Relaxed surfaces of Zr4BN2 (C2/m)

Miller indices refer to the conventional cell with roughly a = 11.0 Å, b = 3.3 Å, c = 5.7 Å, beta = 100.0°. A slab's termination, or an adsorbate's site, needn't be the most stable one. Unless it was free, the lattice is the bulk crystal's, which may come from another functional.

A (31-1) slab (4 B, 8 N and 16 Zr atoms), relaxed in r2SCAN:
28
Lattice="6.5824 0 0 -3.2215 6.6806 0 0 0 22.2333" pbc="T T F"
B -1.616 5.022 7.467
N 1.667 1.655 7.573
N 4.968 1.724 7.59
Zr 0.083 0.14 7.67
Zr 3.263 0.103 7.65
Zr -0.017 3.237 7.739
Zr 3.373 3.286 7.744
B 3.3 0.003 9.906
Zr 1.687 1.742 9.928
N 3.353 3.325 9.93
N 0.037 3.363 9.941
Zr -1.563 4.967 9.942
Zr 4.945 1.718 9.968
Zr 1.663 4.919 10.019
Zr 3.388 3.409 12.215
B 4.973 1.645 12.327
Zr 0.032 3.362 12.291
N -1.569 4.966 12.293
N 1.698 5.004 12.303
Zr 0.106 6.61 12.265
Zr 3.365 6.586 12.305
Zr 1.678 5.042 14.489
Zr -1.514 5.091 14.494
Zr 1.607 1.507 14.563
Zr 5.01 1.545 14.583
N 0.084 6.604 14.643
N -3.198 6.674 14.66
B 0.085 3.307 14.766

A (31-1) slab with H added as an adsorbate (4 B, 1 H, 8 N and 16 Zr atoms), relaxed in r2SCAN with the first 14 atoms held:
29
Lattice="6.5824 0 0 -3.2215 6.6806 0 0 0 22.2333" pbc="T T F"
B -1.616 5.022 6.217
N 1.667 1.655 6.323
N 4.968 1.724 6.34
Zr 0.083 0.14 6.42
Zr 3.263 0.103 6.4
Zr -0.017 3.237 6.489
Zr 3.373 3.286 6.494
B 3.3 0.003 8.656
Zr 1.687 1.742 8.678
Zr 4.945 1.718 8.718
N 3.353 3.325 8.68
N 0.037 3.363 8.691
Zr -1.563 4.967 8.692
Zr 1.663 4.919 8.769
Zr 0.029 3.357 11.03
Zr 3.383 3.395 10.951
N -1.569 4.966 11.034
N 1.701 5.001 11.048
Zr 0.108 6.606 11.012
B 4.967 1.644 11.073
Zr 3.363 6.591 11.05
H 3.402 3.464 13.215
Zr -1.499 5.092 13.237
Zr 1.666 5.058 13.232
Zr 1.581 1.476 13.293
Zr 5.017 1.541 13.328
N 0.083 6.625 13.405
N 3.376 6.642 13.415
B 0.094 3.303 13.546
